Relaxed structures from a DFT study of SiH2CH3 adsorbed on Si-terminated IrSi(011) (axes b < a < c)

They can include metastable forms and reference structures, such as a clean host or a free molecule. Learned potentials proposed many of the starting structures, and made any amorphous part.

A slab (CH5Ir48Si49), relaxed in rev-vdW-DF2 with the first 48 atoms held:
103
Lattice="13.176 0 0 -5.5698 11.9409 0 0 0 25" pbc="T T F"
Si 6.923 2.416 6
Si -0.296 2.818 6
Si 2.237 5.401 6
Si 8.194 5.803 6
Si -2.449 8.386 6
Si 3.507 8.788 6
Si 6.04 11.371 6
Si -1.179 11.774 6
Ir 0.398 0.6 6.788
Ir 4.62 2.107 6.788
Ir 8.888 3.585 6.788
Ir -0.066 5.092 6.788
Ir 4.201 6.571 6.788
Ir 8.423 8.078 6.788
Ir -0.485 9.556 6.788
Ir 3.737 11.063 6.788
Ir 6.696 0.194 7.05
Ir 10.963 1.672 7.05
Ir 2.009 3.179 7.05
Ir 6.277 4.657 7.05
Ir -2.677 6.164 7.05
Ir 1.59 7.643 7.05
Ir 5.812 9.15 7.05
Ir -3.096 10.628 7.05
Si 2.703 0.961 7.837
Si 8.66 1.364 7.837
Si 11.193 3.947 7.837
Si 3.973 4.349 7.837
Si 6.506 6.932 7.837
Si -0.713 7.334 7.837
Si 1.82 9.917 7.837
Si 7.777 10.319 7.837
Si 12.434 0.724 8.916
Si 5.215 1.126 8.916
Si 7.747 3.709 8.916
Si 0.528 4.111 8.916
Si 3.061 6.694 8.916
Si 9.018 7.096 8.916
Si -1.625 9.68 8.916
Si 4.331 10.082 8.916
Ir 10.131 0.415 9.704
Ir 1.222 1.894 9.704
Ir 5.444 3.401 9.704
Ir 9.712 4.879 9.704
Ir 0.758 6.386 9.704
Ir 5.025 7.864 9.704
Ir -3.929 9.371 9.704
Ir 0.339 10.849 9.704
Ir 7.529 1.506 9.913
Ir -1.374 2.981 9.918
Ir 2.836 4.487 9.913
Ir 7.116 5.962 9.916
Ir -1.845 7.474 9.914
Ir 2.417 8.949 9.909
Ir 6.639 10.457 9.904
Ir -2.266 11.931 9.961
Si 3.509 2.288 10.74
Si 9.513 2.65 10.747
Si -1.17 5.26 10.746
Si 4.823 5.636 10.744
Si 7.321 8.244 10.726
Si 2.639 11.223 10.739
Si -4.571 11.621 10.724
Si 0.095 8.639 10.816
Si 0.135 2.161 11.879
Si 6.158 2.51 11.88
Si 8.622 5.128 11.877
Si 1.468 5.492 11.871
Si 3.904 8.11 11.869
Si -3.176 8.478 11.857
Si -0.752 11.089 11.874
Si 5.281 11.474 11.878
Ir 6.865 0.287 12.581
Ir 11.013 1.86 12.608
Ir 2.177 3.294 12.613
Ir 6.313 4.845 12.598
Ir -2.505 6.278 12.589
Ir 1.594 7.843 12.584
Ir 5.96 9.242 12.568
Ir -3.022 10.772 12.738
Ir 4.208 1.35 12.778
Ir 8.398 2.889 12.815
Ir -0.481 4.337 12.817
Ir 3.697 5.871 12.803
Ir 8.017 7.322 12.78
Ir 3.34 10.308 12.807
Ir 7.531 11.841 12.811
Ir -0.972 8.884 13.178
Si 9.123 0.653 13.403
Si 1.87 1.099 13.425
Si 4.438 3.629 13.412
Si 10.37 4.055 13.433
Si -0.23 6.596 13.424
Si 5.675 7.036 13.406
Si 8.179 9.593 13.366
Si 1.065 10.036 13.456
H -1.283 8.525 14.82
Si -2.378 9.966 14.869
H -3.417 9.14 15.588
H -0.856 11.776 15.643
C -1.608 11.13 16.122
H -2.388 11.772 16.56
H -1.134 10.563 16.938

A slab (CH5Ir48Si49), relaxed in rev-vdW-DF2 with the first 48 atoms held:
103
Lattice="13.176 0 0 -5.5698 11.9409 0 0 0 25" pbc="T T F"
Si 6.923 2.416 6
Si -0.296 2.818 6
Si 2.237 5.401 6
Si 8.194 5.803 6
Si -2.449 8.386 6
Si 3.507 8.788 6
Si 6.04 11.371 6
Si -1.179 11.774 6
Ir 0.398 0.6 6.788
Ir 4.62 2.107 6.788
Ir 8.888 3.585 6.788
Ir -0.066 5.092 6.788
Ir 4.201 6.571 6.788
Ir 8.423 8.078 6.788
Ir -0.485 9.556 6.788
Ir 3.737 11.063 6.788
Ir 6.696 0.194 7.05
Ir 10.963 1.672 7.05
Ir 2.009 3.179 7.05
Ir 6.277 4.657 7.05
Ir -2.677 6.164 7.05
Ir 1.59 7.643 7.05
Ir 5.812 9.15 7.05
Ir -3.096 10.628 7.05
Si 2.703 0.961 7.837
Si 8.66 1.364 7.837
Si 11.193 3.947 7.837
Si 3.973 4.349 7.837
Si 6.506 6.932 7.837
Si -0.713 7.334 7.837
Si 1.82 9.917 7.837
Si 7.777 10.319 7.837
Si 12.434 0.724 8.916
Si 5.215 1.126 8.916
Si 7.747 3.709 8.916
Si 0.528 4.111 8.916
Si 3.061 6.694 8.916
Si 9.018 7.096 8.916
Si -1.625 9.68 8.916
Si 4.331 10.082 8.916
Ir 10.131 0.415 9.704
Ir 1.222 1.894 9.704
Ir 5.444 3.401 9.704
Ir 9.712 4.879 9.704
Ir 0.758 6.386 9.704
Ir 5.025 7.864 9.704
Ir -3.929 9.371 9.704
Ir 0.339 10.849 9.704
Ir 7.529 1.494 9.908
Ir -1.376 2.983 9.913
Ir 2.836 4.49 9.915
Ir 7.112 5.959 9.903
Ir -1.845 7.479 9.918
Ir 2.426 8.95 9.914
Ir -2.262 11.929 9.914
Ir 6.64 10.45 9.965
Si 3.51 2.275 10.744
Si 9.496 2.659 10.739
Si -1.178 5.264 10.747
Si 4.816 5.643 10.723
Si 7.335 8.233 10.721
Si 0.135 8.626 10.748
Si -4.54 11.61 10.745
Si 2.66 11.201 10.816
Si 0.114 2.165 11.88
Si 6.141 2.49 11.868
Si 8.609 5.164 11.876
Si 1.445 5.509 11.876
Si 3.905 8.184 11.867
Si -3.225 8.505 11.878
Si -0.77 11.118 11.871
Si 5.241 11.466 11.877
Ir 6.87 0.288 12.588
Ir 10.976 1.868 12.576
Ir 2.164 3.295 12.598
Ir 6.299 4.833 12.563
Ir -2.526 6.293 12.606
Ir 1.624 7.85 12.594
Ir -3.061 10.833 12.619
Ir 4.199 1.359 12.804
Ir 8.371 2.913 12.807
Ir -0.489 4.357 12.814
Ir 3.69 5.885 12.778
Ir 7.994 7.361 12.807
Ir -0.993 8.863 12.819
Ir 5.913 9.286 12.795
Ir 7.494 11.854 12.784
Ir 3.327 10.349 13.164
Si 5.681 6.992 13.344
Si 9.085 0.738 13.449
Si 1.855 1.082 13.415
Si 4.419 3.643 13.404
Si 10.354 4.069 13.401
Si -0.265 6.636 13.432
Si 8.258 9.628 13.433
Si 0.945 10.046 13.43
H 3.17 9.922 14.812
Si 4.963 9.739 14.911
H 5.455 10.957 15.629
H 4.21 7.52 15.816
C 4.785 8.377 16.201
H 5.778 8.021 16.517
H 4.267 8.77 17.09

A slab (CH5Ir48Si49), relaxed in rev-vdW-DF2 with the first 48 atoms held:
103
Lattice="13.176 0 0 -5.5698 11.9409 0 0 0 25" pbc="T T F"
Si 6.923 2.416 6
Si -0.296 2.818 6
Si 2.237 5.401 6
Si 8.194 5.803 6
Si -2.449 8.386 6
Si 3.507 8.788 6
Si 6.04 11.371 6
Si -1.179 11.774 6
Ir 0.398 0.6 6.788
Ir 4.62 2.107 6.788
Ir 8.888 3.585 6.788
Ir -0.066 5.092 6.788
Ir 4.201 6.571 6.788
Ir 8.423 8.078 6.788
Ir -0.485 9.556 6.788
Ir 3.737 11.063 6.788
Ir 6.696 0.194 7.05
Ir 10.963 1.672 7.05
Ir 2.009 3.179 7.05
Ir 6.277 4.657 7.05
Ir -2.677 6.164 7.05
Ir 1.59 7.643 7.05
Ir 5.812 9.15 7.05
Ir -3.096 10.628 7.05
Si 2.703 0.961 7.837
Si 8.66 1.364 7.837
Si 11.193 3.947 7.837
Si 3.973 4.349 7.837
Si 6.506 6.932 7.837
Si -0.713 7.334 7.837
Si 1.82 9.917 7.837
Si 7.777 10.319 7.837
Si 12.434 0.724 8.916
Si 5.215 1.126 8.916
Si 7.747 3.709 8.916
Si 0.528 4.111 8.916
Si 3.061 6.694 8.916
Si 9.018 7.096 8.916
Si -1.625 9.68 8.916
Si 4.331 10.082 8.916
Ir 10.131 0.415 9.704
Ir 1.222 1.894 9.704
Ir 5.444 3.401 9.704
Ir 9.712 4.879 9.704
Ir 0.758 6.386 9.704
Ir 5.025 7.864 9.704
Ir -3.929 9.371 9.704
Ir 0.339 10.849 9.704
Ir 7.523 1.501 9.909
Ir -1.381 2.972 9.95
Ir 2.837 4.489 9.911
Ir 7.112 5.961 9.91
Ir -1.852 7.477 9.911
Ir 2.426 8.945 9.916
Ir 6.647 10.464 9.921
Ir -2.261 11.933 9.912
Si 3.515 2.272 10.744
Si 9.487 2.669 10.718
Si -1.194 5.279 10.722
Si 4.818 5.636 10.739
Si 7.318 8.239 10.745
Si 0.135 8.619 10.745
Si 2.628 11.225 10.73
Si -4.549 11.603 10.751
Si 0.127 2.123 11.853
Si 6.131 2.493 11.879
Si 8.608 5.127 11.88
Si 1.457 5.486 11.883
Si 3.912 8.104 11.883
Si -3.236 8.462 11.882
Si -0.788 11.087 11.881
Si 5.269 11.443 11.877
Ir 6.831 0.275 12.573
Ir 2.163 3.268 12.583
Ir 6.304 4.825 12.578
Ir -2.527 6.25 12.595
Ir 1.608 7.811 12.6
Ir 5.964 9.234 12.592
Ir -3.085 10.799 12.596
Ir 11.027 1.822 12.701
Ir -0.495 4.314 12.729
Ir 4.197 1.343 12.807
Ir 8.391 2.879 12.778
Ir 3.695 5.859 12.804
Ir 8.001 7.308 12.809
Ir -1 8.841 12.799
Ir 3.31 10.297 12.792
Ir 7.503 11.829 12.838
Si 9.061 0.636 13.358
Si 1.872 1.058 13.428
Si 4.416 3.625 13.415
Si -0.278 6.586 13.418
Si 5.669 7.018 13.415
Si 8.218 9.587 13.426
Si 0.97 10.004 13.406
Si 10.326 4.077 13.534
Si 11.514 2.233 14.94
H 10.633 3.702 15.163
H -0.325 2.75 15.37
H 11.081 0.214 16.279
H 9.63 1.249 16.256
C 10.728 1.256 16.339
H 11.009 1.669 17.318

A slab (CH5Ir48Si49), relaxed in rev-vdW-DF2 with the first 48 atoms held:
103
Lattice="13.176 0 0 -5.5698 11.9409 0 0 0 25" pbc="T T F"
Si 6.923 2.416 6
Si -0.296 2.818 6
Si 2.237 5.401 6
Si 8.194 5.803 6
Si -2.449 8.386 6
Si 3.507 8.788 6
Si 6.04 11.371 6
Si -1.179 11.774 6
Ir 0.398 0.6 6.788
Ir 4.62 2.107 6.788
Ir 8.888 3.585 6.788
Ir -0.066 5.092 6.788
Ir 4.201 6.571 6.788
Ir 8.423 8.078 6.788
Ir -0.485 9.556 6.788
Ir 3.737 11.063 6.788
Ir 6.696 0.194 7.05
Ir 10.963 1.672 7.05
Ir 2.009 3.179 7.05
Ir 6.277 4.657 7.05
Ir -2.677 6.164 7.05
Ir 1.59 7.643 7.05
Ir 5.812 9.15 7.05
Ir -3.096 10.628 7.05
Si 2.703 0.961 7.837
Si 8.66 1.364 7.837
Si 11.193 3.947 7.837
Si 3.973 4.349 7.837
Si 6.506 6.932 7.837
Si -0.713 7.334 7.837
Si 1.82 9.917 7.837
Si 7.777 10.319 7.837
Si 12.434 0.724 8.916
Si 5.215 1.126 8.916
Si 7.747 3.709 8.916
Si 0.528 4.111 8.916
Si 3.061 6.694 8.916
Si 9.018 7.096 8.916
Si -1.625 9.68 8.916
Si 4.331 10.082 8.916
Ir 10.131 0.415 9.704
Ir 1.222 1.894 9.704
Ir 5.444 3.401 9.704
Ir 9.712 4.879 9.704
Ir 0.758 6.386 9.704
Ir 5.025 7.864 9.704
Ir -3.929 9.371 9.704
Ir 0.339 10.849 9.704
Ir 7.524 1.503 9.916
Ir -1.378 2.975 9.909
Ir 2.838 4.488 9.91
Ir 7.116 5.967 9.917
Ir 2.431 8.947 9.909
Ir 6.642 10.459 9.913
Ir -2.259 11.932 9.91
Ir -1.851 7.467 9.96
Si 3.515 2.271 10.739
Si 9.505 2.651 10.733
Si -1.159 5.252 10.726
Si 4.817 5.637 10.744
Si 7.311 8.243 10.749
Si 0.161 8.614 10.722
Si 2.627 11.229 10.746
Si -4.555 11.609 10.743
Si 0.112 2.138 11.877
Si 6.136 2.498 11.882
Si 8.602 5.146 11.882
Si 1.453 5.494 11.878
Si 3.913 8.112 11.88
Si -3.249 8.474 11.866
Si -0.769 11.103 11.884
Si 5.254 11.444 11.882
Ir 6.844 0.287 12.601
Ir 10.983 1.834 12.579
Ir 2.155 3.279 12.577
Ir 6.296 4.835 12.587
Ir 1.615 7.821 12.591
Ir 5.96 9.24 12.595
Ir -3.077 10.81 12.584
Ir -1.001 8.84 12.736
Ir 4.194 1.351 12.806
Ir 8.378 2.881 12.794
Ir -0.492 4.344 12.777
Ir 3.687 5.864 12.808
Ir -2.557 6.299 12.753
Ir 7.988 7.328 12.833
Ir 3.309 10.299 12.802
Ir 7.493 11.841 12.807
Si 9.1 0.636 13.408
Si 1.864 1.062 13.414
Si 4.412 3.631 13.412
Si 10.366 4.007 13.369
Si 5.657 7.027 13.423
Si 8.209 9.615 13.408
Si 0.961 10.001 13.417
Si -0.216 6.613 13.521
Si -2.299 6.665 15.047
H -0.593 6.639 15.174
H -2.495 9.126 15.442
H -2.435 5.484 15.969
C -2.711 8.214 16.015
H -3.787 8.197 16.253
H -2.149 8.226 16.961
